Relaxed structures from a DFT study of these cases:
- the reaction OH* + BuSH → SBu* + H2O (BuSH = butanethiol) on TiN(111), with a full layer of O in the places of the next N, and H on one O in three
- butanethiol adsorbed on TiN(111), with a full layer of O in the places of the next N, and H on one O in three

They can include metastable forms and reference structures, such as a clean host or a free molecule. Learned potentials proposed many of the starting structures, and made any amorphous part.

A slab (C4H14N36O24STi48), relaxed in r2SCAN+rVV10 with the first 48 atoms held:
127
Lattice="10.3475 0 0 -5.1737 8.9612 0 0 0 32.5" pbc="T T F"
O 1.725 0 6
O 6.898 0 6
O -0.862 1.494 6
O 4.312 1.494 6
O 1.725 2.987 6
O 6.898 2.987 6
O -0.862 4.481 6
O 4.312 4.481 6
O -3.449 5.974 6
O 1.725 5.974 6
O -0.862 7.468 6
O 4.312 7.468 6
Ti 3.449 0 6.95
Ti 8.623 0 6.95
Ti 0.862 1.494 6.95
Ti 6.036 1.494 6.95
Ti -1.725 2.987 6.95
Ti 3.449 2.987 6.95
Ti 0.862 4.481 6.95
Ti 6.036 4.481 6.95
Ti -1.725 5.974 6.95
Ti 3.449 5.974 6.95
Ti -4.312 7.468 6.95
Ti 0.862 7.468 6.95
N 0 0 8.17
N 5.174 0 8.17
N 2.587 1.494 8.17
N 7.761 1.494 8.17
N 0 2.987 8.17
N 5.174 2.987 8.17
N -2.587 4.481 8.17
N 2.587 4.481 8.17
N 0 5.974 8.17
N 5.174 5.974 8.17
N -2.587 7.468 8.17
N 2.587 7.468 8.17
Ti 1.725 0 9.389
Ti 6.898 0 9.389
Ti -0.862 1.494 9.389
Ti 4.312 1.494 9.389
Ti 1.725 2.987 9.389
Ti 6.898 2.987 9.389
Ti -0.862 4.481 9.389
Ti 4.312 4.481 9.389
Ti -3.449 5.974 9.389
Ti 1.725 5.974 9.389
Ti -0.862 7.468 9.389
Ti 4.312 7.468 9.389
N 0.86 1.496 10.612
N 6.034 1.497 10.614
N -1.72 2.987 10.613
N 3.453 2.986 10.612
N 0.86 4.476 10.613
N 6.033 4.477 10.611
N -1.727 5.976 10.611
N 3.447 5.978 10.613
N -4.308 7.467 10.612
N 0.866 7.468 10.612
N -1.726 8.957 10.612
N 3.446 8.957 10.611
Ti 5.174 -0.001 11.833
Ti 2.585 1.493 11.835
Ti 7.76 1.492 11.835
Ti 2.588 4.479 11.835
Ti 7.758 4.476 11.832
Ti -0.002 5.972 11.83
Ti 5.17 5.973 11.834
Ti 5.173 8.958 11.832
Ti 0.002 2.986 11.852
Ti 5.175 2.989 11.852
Ti -2.587 7.468 11.851
Ti 2.588 7.468 11.851
N -0.857 1.503 13.067
N 4.315 1.5 13.07
N 1.712 2.987 13.067
N 6.885 2.984 13.067
N -0.858 4.468 13.065
N 4.317 4.469 13.069
N -3.444 5.98 13.061
N 1.732 5.984 13.066
N -0.875 7.468 13.066
N 4.298 7.466 13.068
N 1.731 8.949 13.067
N -3.441 8.952 13.066
Ti 8.663 0.068 14.248
Ti 0.901 1.423 14.246
Ti 6.077 1.421 14.248
Ti 3.367 2.988 14.248
Ti 8.54 2.988 14.25
Ti 0.902 4.55 14.246
Ti 6.077 4.548 14.245
Ti -1.686 5.91 14.248
Ti 0.779 7.465 14.247
Ti 5.969 7.467 14.24
Ti 3.485 0.063 14.267
Ti 3.494 5.904 14.253
O 2.584 1.493 15.275
O 7.762 1.491 15.271
O 2.584 4.478 15.271
O 7.756 4.484 15.274
O -0.001 5.971 15.265
O 5.179 5.973 15.282
O 0.001 8.959 15.269
O 5.173 8.958 15.267
O -0.005 2.992 15.369
O 5.173 2.984 15.383
O -2.585 7.463 15.359
O 2.585 7.467 15.385
H 0.013 3.023 16.333
H 5.167 2.959 16.345
H -2.628 7.316 16.341
H 2.543 7.467 16.346
H 6.422 5.685 17.424
H 5.156 7.732 17.355
H 1.811 0.43 17.525
H -0.536 1.234 17.524
H 1.435 2.889 17.716
S -3.285 6.565 18.215
C 5.729 7.821 18.278
C 1.159 0.25 18.386
C 0.085 1.332 18.423
H -0.065 3.514 18.445
C 0.695 2.729 18.508
H 5.083 7.601 19.13
H 1.786 0.32 19.283
H -0.583 1.171 19.276
H 1.22 2.87 19.455

A slab (C4H14N36O24STi48), relaxed in r2SCAN+rVV10 with the first 48 atoms held:
127
Lattice="10.3475 0 0 -5.1737 8.9612 0 0 0 32.5" pbc="T T F"
O 1.725 0 6
O 6.898 0 6
O -0.862 1.494 6
O 4.312 1.494 6
O 1.725 2.987 6
O 6.898 2.987 6
O -0.862 4.481 6
O 4.312 4.481 6
O -3.449 5.974 6
O 1.725 5.974 6
O -0.862 7.468 6
O 4.312 7.468 6
Ti 3.449 0 6.95
Ti 8.623 0 6.95
Ti 0.862 1.494 6.95
Ti 6.036 1.494 6.95
Ti -1.725 2.987 6.95
Ti 3.449 2.987 6.95
Ti 0.862 4.481 6.95
Ti 6.036 4.481 6.95
Ti -1.725 5.974 6.95
Ti 3.449 5.974 6.95
Ti -4.312 7.468 6.95
Ti 0.862 7.468 6.95
N 0 0 8.17
N 5.174 0 8.17
N 2.587 1.494 8.17
N 7.761 1.494 8.17
N 0 2.987 8.17
N 5.174 2.987 8.17
N -2.587 4.481 8.17
N 2.587 4.481 8.17
N 0 5.974 8.17
N 5.174 5.974 8.17
N -2.587 7.468 8.17
N 2.587 7.468 8.17
Ti 1.725 0 9.389
Ti 6.898 0 9.389
Ti -0.862 1.494 9.389
Ti 4.312 1.494 9.389
Ti 1.725 2.987 9.389
Ti 6.898 2.987 9.389
Ti -0.862 4.481 9.389
Ti 4.312 4.481 9.389
Ti -3.449 5.974 9.389
Ti 1.725 5.974 9.389
Ti -0.862 7.468 9.389
Ti 4.312 7.468 9.389
N 0.86 1.497 10.611
N 6.033 1.497 10.614
N -1.72 2.987 10.612
N 3.452 2.986 10.611
N 0.86 4.477 10.613
N 6.034 4.476 10.611
N -1.727 5.976 10.612
N 3.447 5.978 10.613
N -4.307 7.466 10.612
N 0.866 7.468 10.612
N -1.727 8.956 10.612
N 3.447 8.957 10.611
Ti 5.172 -0.001 11.834
Ti 2.586 1.491 11.833
Ti 7.759 1.491 11.832
Ti 2.587 4.48 11.834
Ti 7.76 4.477 11.833
Ti -0.001 5.973 11.833
Ti 5.173 5.974 11.834
Ti 5.175 8.956 11.829
Ti 0 2.987 11.851
Ti 5.172 2.988 11.851
Ti -2.587 7.467 11.851
Ti 2.588 7.469 11.85
N -0.859 1.501 13.061
N 4.317 1.502 13.067
N 1.713 2.989 13.062
N 6.886 2.985 13.068
N -0.858 4.468 13.066
N 4.318 4.47 13.067
N -3.444 5.983 13.067
N 1.728 5.981 13.068
N -0.876 7.467 13.069
N 4.298 7.467 13.067
N -3.442 8.948 13.067
N 1.731 8.95 13.066
Ti 8.665 0.069 14.249
Ti 0.897 1.433 14.236
Ti 6.079 1.422 14.248
Ti 3.368 2.984 14.241
Ti 6.076 4.55 14.249
Ti -1.685 5.901 14.247
Ti 3.488 5.904 14.247
Ti 0.781 7.466 14.246
Ti 5.953 7.47 14.25
Ti 3.488 0.072 14.253
Ti 8.55 2.986 14.257
Ti 0.894 4.541 14.256
O 0.001 0.002 15.272
O 2.581 1.493 15.279
O 7.761 1.489 15.267
O 2.584 4.477 15.269
O 7.757 4.479 15.267
O 0 5.975 15.272
O 5.172 5.971 15.271
O -0.001 8.959 15.271
O -0.007 2.982 15.357
O 5.173 2.985 15.383
O -2.587 7.464 15.383
O 2.589 7.471 15.371
H 0.01 2.832 16.34
H 5.195 2.98 16.345
H -2.578 7.436 16.345
H 2.57 7.499 16.335
H 2.49 3.213 17.345
H 1.188 1.152 17.544
H 3.106 5.655 17.533
H 0.73 4.937 17.57
H 1.201 7.377 17.766
S 0.563 2.114 18.248
C 1.944 3.316 18.284
C 1.393 4.726 18.416
C 2.504 5.77 18.442
C 1.949 7.187 18.545
H 2.735 7.943 18.472
H 2.602 3.068 19.118
H 0.786 4.809 19.325
H 3.179 5.578 19.283
H 1.444 7.343 19.501

A slab (C4H14N36O24STi48), relaxed in r2SCAN+rVV10 with the first 48 atoms held:
127
Lattice="10.3475 0 0 -5.1737 8.9612 0 0 0 32.5" pbc="T T F"
O 1.725 0 6
O 6.898 0 6
O -0.862 1.494 6
O 4.312 1.494 6
O 1.725 2.987 6
O 6.898 2.987 6
O -0.862 4.481 6
O 4.312 4.481 6
O -3.449 5.974 6
O 1.725 5.974 6
O -0.862 7.468 6
O 4.312 7.468 6
Ti 3.449 0 6.95
Ti 8.623 0 6.95
Ti 0.862 1.494 6.95
Ti 6.036 1.494 6.95
Ti -1.725 2.987 6.95
Ti 3.449 2.987 6.95
Ti 0.862 4.481 6.95
Ti 6.036 4.481 6.95
Ti -1.725 5.974 6.95
Ti 3.449 5.974 6.95
Ti -4.312 7.468 6.95
Ti 0.862 7.468 6.95
N 0 0 8.17
N 5.174 0 8.17
N 2.587 1.494 8.17
N 7.761 1.494 8.17
N 0 2.987 8.17
N 5.174 2.987 8.17
N -2.587 4.481 8.17
N 2.587 4.481 8.17
N 0 5.974 8.17
N 5.174 5.974 8.17
N -2.587 7.468 8.17
N 2.587 7.468 8.17
Ti 1.725 0 9.389
Ti 6.898 0 9.389
Ti -0.862 1.494 9.389
Ti 4.312 1.494 9.389
Ti 1.725 2.987 9.389
Ti 6.898 2.987 9.389
Ti -0.862 4.481 9.389
Ti 4.312 4.481 9.389
Ti -3.449 5.974 9.389
Ti 1.725 5.974 9.389
Ti -0.862 7.468 9.389
Ti 4.312 7.468 9.389
N 0.86 1.497 10.612
N 6.034 1.497 10.613
N -1.72 2.986 10.613
N 3.453 2.987 10.611
N 0.859 4.476 10.613
N 6.034 4.477 10.611
N -1.727 5.976 10.612
N 3.447 5.978 10.613
N -4.308 7.467 10.613
N 0.866 7.467 10.612
N -1.727 8.957 10.612
N 3.447 8.956 10.612
Ti 5.175 0 11.831
Ti 2.586 1.494 11.832
Ti 7.761 1.491 11.835
Ti 2.586 4.48 11.834
Ti 7.76 4.478 11.833
Ti -0.001 5.973 11.832
Ti 5.172 5.974 11.834
Ti -5.173 8.959 11.834
Ti 0.001 2.986 11.853
Ti 5.174 2.988 11.85
Ti -2.588 7.467 11.851
Ti 2.586 7.468 11.851
N -0.857 1.502 13.068
N 4.316 1.502 13.065
N 1.71 2.987 13.067
N 6.885 2.985 13.066
N -0.858 4.469 13.069
N 4.317 4.469 13.066
N -3.444 5.984 13.068
N 1.731 5.982 13.066
N -0.874 7.465 13.063
N 4.301 7.467 13.071
N -3.447 8.948 13.066
N 1.732 8.95 13.066
Ti 3.481 0.06 14.241
Ti 0.902 1.422 14.248
Ti 6.075 1.42 14.245
Ti 3.367 2.987 14.243
Ti 8.54 2.983 14.249
Ti 6.077 4.549 14.247
Ti 3.49 5.902 14.249
Ti 0.782 7.464 14.239
Ti 8.663 0.068 14.251
Ti 0.9 4.552 14.251
Ti -1.691 5.907 14.254
Ti 5.961 7.465 14.266
O 10.345 0 15.271
O 2.588 1.492 15.268
O 7.756 1.49 15.271
O 2.586 4.477 15.27
O 7.759 4.476 15.268
O -0.003 5.979 15.274
O 5.171 5.967 15.27
O -0.004 8.954 15.275
O -0.001 2.986 15.382
O 5.173 2.986 15.364
O -2.588 7.465 15.369
O 2.586 7.465 15.383
H -0.006 2.988 16.345
H 5.173 3.017 16.327
H -2.47 7.466 16.35
H 2.598 7.459 16.345
H -0.409 7.842 17.21
H 3.014 0.921 17.447
H 5.49 1.215 17.62
H 3.901 3.219 17.749
H 6.469 3.578 17.755
S -1.305 7.763 18.214
C 3.568 0.6 18.331
C 4.842 1.415 18.483
C 4.55 2.912 18.583
C 5.819 3.76 18.618
H 5.588 4.826 18.628
H 2.92 0.717 19.203
H 5.398 1.085 19.367
H 3.957 3.106 19.483
H 6.41 3.531 19.507

A slab (C4H14N36O24STi48), relaxed in r2SCAN+rVV10 with the first 48 atoms held:
127
Lattice="10.3475 0 0 -5.1737 8.9612 0 0 0 32.5" pbc="T T F"
O 1.725 0 6
O 6.898 0 6
O -0.862 1.494 6
O 4.312 1.494 6
O 1.725 2.987 6
O 6.898 2.987 6
O -0.862 4.481 6
O 4.312 4.481 6
O -3.449 5.974 6
O 1.725 5.974 6
O -0.862 7.468 6
O 4.312 7.468 6
Ti 3.449 0 6.95
Ti 8.623 0 6.95
Ti 0.862 1.494 6.95
Ti 6.036 1.494 6.95
Ti -1.725 2.987 6.95
Ti 3.449 2.987 6.95
Ti 0.862 4.481 6.95
Ti 6.036 4.481 6.95
Ti -1.725 5.974 6.95
Ti 3.449 5.974 6.95
Ti -4.312 7.468 6.95
Ti 0.862 7.468 6.95
N 0 0 8.17
N 5.174 0 8.17
N 2.587 1.494 8.17
N 7.761 1.494 8.17
N 0 2.987 8.17
N 5.174 2.987 8.17
N -2.587 4.481 8.17
N 2.587 4.481 8.17
N 0 5.974 8.17
N 5.174 5.974 8.17
N -2.587 7.468 8.17
N 2.587 7.468 8.17
Ti 1.725 0 9.389
Ti 6.898 0 9.389
Ti -0.862 1.494 9.389
Ti 4.312 1.494 9.389
Ti 1.725 2.987 9.389
Ti 6.898 2.987 9.389
Ti -0.862 4.481 9.389
Ti 4.312 4.481 9.389
Ti -3.449 5.974 9.389
Ti 1.725 5.974 9.389
Ti -0.862 7.468 9.389
Ti 4.312 7.468 9.389
N 0.86 1.497 10.611
N 6.033 1.497 10.613
N -1.72 2.986 10.612
N 3.453 2.987 10.611
N 0.86 4.476 10.612
N 6.034 4.477 10.611
N -1.727 5.977 10.611
N 3.448 5.978 10.613
N -4.307 7.467 10.612
N 0.866 7.468 10.611
N -1.727 8.957 10.612
N 3.447 8.956 10.611
Ti 2.586 1.493 11.832
Ti 7.759 1.491 11.834
Ti 2.587 4.48 11.834
Ti 7.76 4.477 11.832
Ti 0 5.972 11.829
Ti 5.173 5.973 11.835
Ti -2.588 7.468 11.85
Ti 0.001 8.96 11.832
Ti 5.173 8.958 11.832
Ti 0.001 2.987 11.85
Ti 5.174 2.988 11.851
Ti 2.586 7.468 11.85
N -0.856 1.501 13.064
N 4.316 1.502 13.068
N 1.712 2.987 13.065
N 6.883 2.984 13.067
N -0.857 4.469 13.064
N 4.317 4.469 13.069
N -3.447 5.983 13.066
N 1.731 5.983 13.065
N -0.874 7.468 13.062
N 4.302 7.466 13.07
N -3.445 8.948 13.067
N 1.731 8.951 13.066
Ti 8.663 0.068 14.249
Ti 0.903 1.422 14.245
Ti 3.365 2.987 14.249
Ti 8.542 2.983 14.243
Ti 6.076 4.548 14.249
Ti 0.899 4.55 14.245
Ti -1.692 5.911 14.24
Ti 0.783 7.467 14.239
Ti 3.482 0.063 14.254
Ti 6.074 1.419 14.251
Ti 3.489 5.903 14.251
Ti 5.962 7.467 14.266
O 10.344 0.002 15.268
O 2.586 1.492 15.267
O 7.761 1.492 15.27
O 2.582 4.479 15.27
O 7.761 4.477 15.267
O -0.003 5.977 15.275
O 5.173 5.969 15.27
O -0.004 8.951 15.273
O 0 2.985 15.363
O 5.171 2.984 15.382
O -2.588 7.466 15.369
O 2.586 7.467 15.383
H 0 2.951 16.327
H 5.163 2.979 16.345
H -2.468 7.47 16.349
H 2.594 7.475 16.345
H -0.405 7.109 17.213
H -2.165 5.074 17.444
H 0.31 4.771 17.628
H -1.29 2.778 17.737
H 1.281 2.411 17.768
S -1.305 7.19 18.212
C -1.612 5.392 18.329
C -0.343 4.572 18.487
H 0.38 1.156 18.611
C 0.618 2.22 18.619
C -0.646 3.076 18.577
H -2.265 5.279 19.198
H 0.208 4.895 19.376
H 1.197 2.433 19.52
H -1.248 2.881 19.471

A slab (C4H14N36O24STi48), relaxed in r2SCAN+rVV10 with the first 48 atoms held:
127
Lattice="10.3475 0 0 -5.1737 8.9612 0 0 0 32.5" pbc="T T F"
O 1.725 0 6
O 6.898 0 6
O -0.862 1.494 6
O 4.312 1.494 6
O 1.725 2.987 6
O 6.898 2.987 6
O -0.862 4.481 6
O 4.312 4.481 6
O -3.449 5.974 6
O 1.725 5.974 6
O -0.862 7.468 6
O 4.312 7.468 6
Ti 3.449 0 6.95
Ti 8.623 0 6.95
Ti 0.862 1.494 6.95
Ti 6.036 1.494 6.95
Ti -1.725 2.987 6.95
Ti 3.449 2.987 6.95
Ti 0.862 4.481 6.95
Ti 6.036 4.481 6.95
Ti -1.725 5.974 6.95
Ti 3.449 5.974 6.95
Ti -4.312 7.468 6.95
Ti 0.862 7.468 6.95
N 0 0 8.17
N 5.174 0 8.17
N 2.587 1.494 8.17
N 7.761 1.494 8.17
N 0 2.987 8.17
N 5.174 2.987 8.17
N -2.587 4.481 8.17
N 2.587 4.481 8.17
N 0 5.974 8.17
N 5.174 5.974 8.17
N -2.587 7.468 8.17
N 2.587 7.468 8.17
Ti 1.725 0 9.389
Ti 6.898 0 9.389
Ti -0.862 1.494 9.389
Ti 4.312 1.494 9.389
Ti 1.725 2.987 9.389
Ti 6.898 2.987 9.389
Ti -0.862 4.481 9.389
Ti 4.312 4.481 9.389
Ti -3.449 5.974 9.389
Ti 1.725 5.974 9.389
Ti -0.862 7.468 9.389
Ti 4.312 7.468 9.389
N 0.86 1.497 10.612
N 6.034 1.496 10.614
N -1.719 2.986 10.613
N 3.453 2.987 10.612
N 0.86 4.476 10.613
N 6.034 4.477 10.611
N -1.727 5.976 10.611
N 3.447 5.978 10.613
N -4.308 7.467 10.612
N 0.865 7.467 10.612
N -1.727 8.958 10.612
N 3.447 8.956 10.611
Ti 2.586 1.493 11.834
Ti 7.76 1.492 11.835
Ti 2.585 4.48 11.835
Ti 7.76 4.475 11.832
Ti 0 5.971 11.832
Ti 5.171 5.973 11.833
Ti 0 8.96 11.834
Ti 5.174 8.959 11.833
Ti 0.002 2.987 11.853
Ti 5.175 2.989 11.851
Ti -2.587 7.468 11.85
Ti 2.586 7.468 11.85
N -0.857 1.503 13.068
N 4.315 1.501 13.068
N 1.711 2.988 13.068
N 6.886 2.985 13.067
N -0.856 4.467 13.067
N 4.318 4.47 13.067
N -3.447 5.983 13.062
N 1.73 5.982 13.067
N -0.874 7.468 13.063
N 4.299 7.467 13.068
N -3.444 8.949 13.066
N 1.731 8.95 13.067
Ti 8.662 0.068 14.249
Ti 0.903 1.422 14.247
Ti 6.075 1.422 14.247
Ti 3.369 2.988 14.245
Ti 6.08 4.55 14.249
Ti -1.691 5.912 14.236
Ti 3.492 5.903 14.249
Ti 0.78 7.463 14.242
Ti 3.48 0.063 14.258
Ti 8.54 2.987 14.251
Ti 0.901 4.551 14.252
Ti 5.962 7.469 14.258
O 2.588 1.494 15.273
O 7.758 1.49 15.271
O -2.585 4.482 15.272
O 2.586 4.479 15.271
O -0.007 5.974 15.28
O 5.175 5.97 15.268
O -0.003 8.957 15.27
O 5.17 8.96 15.267
O 0 2.984 15.384
O 5.176 2.991 15.37
O -2.593 7.463 15.358
O 2.586 7.466 15.383
H 0.01 2.955 16.346
H 5.16 3.017 16.334
H -2.568 7.311 16.34
H 2.609 7.463 16.345
H -0.076 7.739 17.352
H 5.651 1.226 17.547
H -1.327 5.657 17.507
H 3.287 0.448 17.558
H 3.701 2.899 17.717
S -1.976 6.582 18.239
C -0.633 7.826 18.285
C 3.949 0.258 18.41
C 5.029 1.334 18.444
C 4.429 2.735 18.519
H 5.196 3.514 18.465
H 0.026 7.599 19.126
H 3.331 0.325 19.313
H 5.693 1.172 19.299
H 3.893 2.882 19.46

A slab (C4H14N36O24STi48), relaxed in r2SCAN+rVV10 with the first 48 atoms held:
127
Lattice="10.3475 0 0 -5.1737 8.9612 0 0 0 32.5" pbc="T T F"
O 1.725 0 6
O 6.898 0 6
O -0.862 1.494 6
O 4.312 1.494 6
O 1.725 2.987 6
O 6.898 2.987 6
O -0.862 4.481 6
O 4.312 4.481 6
O -3.449 5.974 6
O 1.725 5.974 6
O -0.862 7.468 6
O 4.312 7.468 6
Ti 3.449 0 6.95
Ti 8.623 0 6.95
Ti 0.862 1.494 6.95
Ti 6.036 1.494 6.95
Ti -1.725 2.987 6.95
Ti 3.449 2.987 6.95
Ti 0.862 4.481 6.95
Ti 6.036 4.481 6.95
Ti -1.725 5.974 6.95
Ti 3.449 5.974 6.95
Ti -4.312 7.468 6.95
Ti 0.862 7.468 6.95
N 0 0 8.17
N 5.174 0 8.17
N 2.587 1.494 8.17
N 7.761 1.494 8.17
N 0 2.987 8.17
N 5.174 2.987 8.17
N -2.587 4.481 8.17
N 2.587 4.481 8.17
N 0 5.974 8.17
N 5.174 5.974 8.17
N -2.587 7.468 8.17
N 2.587 7.468 8.17
Ti 1.725 0 9.389
Ti 6.898 0 9.389
Ti -0.862 1.494 9.389
Ti 4.312 1.494 9.389
Ti 1.725 2.987 9.389
Ti 6.898 2.987 9.389
Ti -0.862 4.481 9.389
Ti 4.312 4.481 9.389
Ti -3.449 5.974 9.389
Ti 1.725 5.974 9.389
Ti -0.862 7.468 9.389
Ti 4.312 7.468 9.389
N 0.86 1.497 10.612
N 6.034 1.496 10.614
N -1.719 2.986 10.613
N 3.453 2.986 10.612
N 0.86 4.476 10.613
N 6.034 4.477 10.61
N -1.726 5.977 10.611
N 3.447 5.978 10.613
N -4.308 7.467 10.612
N 0.866 7.467 10.612
N -1.727 8.957 10.612
N 3.447 8.957 10.612
Ti 2.585 1.492 11.834
Ti 7.76 1.493 11.835
Ti 5.175 2.99 11.85
Ti 2.586 4.479 11.833
Ti 7.76 4.476 11.831
Ti 0 5.971 11.831
Ti 5.172 5.974 11.834
Ti 0 8.958 11.833
Ti 5.173 8.958 11.834
Ti 0.002 2.987 11.852
Ti -2.587 7.467 11.851
Ti 2.586 7.469 11.851
N -0.856 1.502 13.068
N 4.315 1.5 13.067
N 1.71 2.987 13.067
N 6.886 2.985 13.065
N -0.856 4.467 13.065
N 4.317 4.47 13.066
N -3.447 5.983 13.062
N 1.729 5.983 13.068
N -0.873 7.47 13.064
N 4.3 7.467 13.069
N -3.443 8.95 13.068
N 1.731 8.948 13.068
Ti 0.902 1.422 14.249
Ti 6.076 1.421 14.245
Ti 3.367 2.988 14.244
Ti 8.541 2.986 14.248
Ti 6.079 4.547 14.243
Ti -1.69 5.915 14.232
Ti 3.491 5.903 14.248
Ti 3.483 0.065 14.266
Ti 8.662 0.068 14.251
Ti 0.901 4.551 14.251
Ti 0.777 7.463 14.252
Ti 5.963 7.471 14.256
O 2.587 1.495 15.269
O 7.758 1.493 15.271
O -2.586 4.482 15.275
O 2.587 4.479 15.27
O -0.007 5.97 15.272
O 5.174 5.97 15.27
O -0.001 8.96 15.27
O 5.17 8.96 15.269
O -0.001 2.986 15.384
O 5.172 2.984 15.363
O -2.586 7.465 15.369
O 2.585 7.465 15.383
H 0.014 2.967 16.346
H 5.145 2.964 16.327
H -2.518 7.355 16.348
H 2.575 7.466 16.345
H -1.809 5.367 17.249
H 5.891 5.905 17.427
H 6.84 3.604 17.628
H 4.316 4.01 17.723
H 5.24 1.591 17.772
S -2.203 6.208 18.226
C 6.429 5.586 18.321
C 6.34 4.078 18.483
H 3.719 1.768 18.637
C 4.763 2.084 18.626
C 4.888 3.605 18.57
H 5.996 6.1 19.183
H 6.889 3.76 19.375
H 5.247 1.691 19.523
H 4.42 4.04 19.458

A slab (C4H12N36O23STi48), relaxed in r2SCAN+rVV10 with the first 48 atoms held:
124
Lattice="10.3475 0 0 -5.1737 8.9612 0 0 0 32.5" pbc="T T F"
O 1.725 0 6
O 6.898 0 6
O -0.862 1.494 6
O 4.311 1.494 6
O 1.725 2.987 6
O 6.898 2.987 6
O -0.862 4.481 6
O 4.311 4.481 6
O -3.449 5.974 6
O 1.725 5.974 6
O -0.862 7.468 6
O 4.312 7.468 6
Ti 3.449 0 6.95
Ti 8.623 0 6.95
Ti 0.862 1.494 6.95
Ti 6.036 1.494 6.95
Ti -1.725 2.987 6.95
Ti 3.449 2.987 6.95
Ti 0.862 4.481 6.95
Ti 6.036 4.481 6.95
Ti -1.725 5.974 6.95
Ti 3.449 5.974 6.95
Ti -4.311 7.468 6.95
Ti 0.862 7.468 6.95
N 0 0 8.17
N 5.174 0 8.17
N 2.587 1.494 8.17
N 7.761 1.494 8.17
N 0 2.987 8.17
N 5.174 2.987 8.17
N -2.587 4.481 8.17
N 2.587 4.481 8.17
N 0 5.974 8.17
N 5.174 5.974 8.17
N -2.587 7.468 8.17
N 2.587 7.468 8.17
Ti 1.725 0 9.389
Ti 6.898 0 9.389
Ti -0.862 1.494 9.389
Ti 4.311 1.494 9.389
Ti 1.725 2.987 9.389
Ti 6.898 2.987 9.389
Ti -0.862 4.481 9.389
Ti 4.311 4.481 9.389
Ti -3.449 5.974 9.389
Ti 1.725 5.974 9.389
Ti -0.862 7.468 9.389
Ti 4.312 7.468 9.389
N 0.856 1.494 10.612
N 6.038 1.489 10.609
N -1.72 2.983 10.61
N 3.453 2.991 10.612
N 0.865 4.485 10.609
N 6.029 4.479 10.612
N -1.723 5.98 10.611
N 3.444 5.98 10.617
N 0.871 7.467 10.617
N 6.031 7.467 10.61
N -1.724 8.954 10.61
N 3.444 8.953 10.616
Ti 2.586 1.493 11.818
Ti 7.762 1.49 11.844
Ti 0.012 3.006 11.824
Ti 5.185 2.968 11.822
Ti -2.587 4.48 11.818
Ti 2.588 4.484 11.849
Ti 0.002 5.98 11.847
Ti 5.163 5.974 11.848
Ti -2.608 7.467 11.824
Ti 0.002 8.954 11.844
Ti 5.165 8.96 11.845
Ti 2.59 7.466 11.855
N -0.856 1.501 13.057
N 4.319 1.506 13.058
N 1.706 2.987 13.059
N 6.88 2.986 13.056
N -0.852 4.466 13.059
N 4.316 4.471 13.062
N -3.442 5.988 13.059
N 1.733 5.98 13.08
N -0.881 7.466 13.059
N 4.299 7.464 13.076
N -3.442 8.944 13.059
N 1.731 8.95 13.074
Ti 3.495 0.064 14.24
Ti 0.904 1.427 14.234
Ti 3.368 2.983 14.236
Ti 8.544 2.986 14.231
Ti 6.08 4.545 14.235
Ti -1.681 5.906 14.239
Ti 8.642 0.031 14.298
Ti 6.072 1.429 14.25
Ti 0.898 4.542 14.261
Ti 3.472 5.931 14.315
Ti 0.827 7.465 14.287
Ti 5.958 7.466 14.255
O 2.587 1.488 15.249
O 0.047 0.017 15.256
O 5.139 0.033 15.265
O 7.748 1.546 15.257
O 2.576 4.423 15.264
O 7.761 4.477 15.252
O -0.036 5.943 15.266
O 5.223 5.953 15.262
O -0.01 2.976 15.378
O 5.169 2.992 15.376
O -2.58 7.466 15.377
S 2.572 7.475 15.955
H -0.041 2.972 16.341
H 5.157 3.001 16.338
H -2.588 7.465 16.339
H 9.312 0.494 17.312
H 6.761 0.709 17.508
H 8.268 2.731 17.634
C 2.189 7.633 17.752
H 1.205 7.176 17.859
C 7.386 0.126 18.19
C 8.789 0.721 18.245
H 2.929 7.026 18.277
C 8.771 2.227 18.465
H -0.563 2.63 18.555
H 9.355 0.23 19.046
H 6.919 0.184 19.181
H 8.242 2.495 19.383
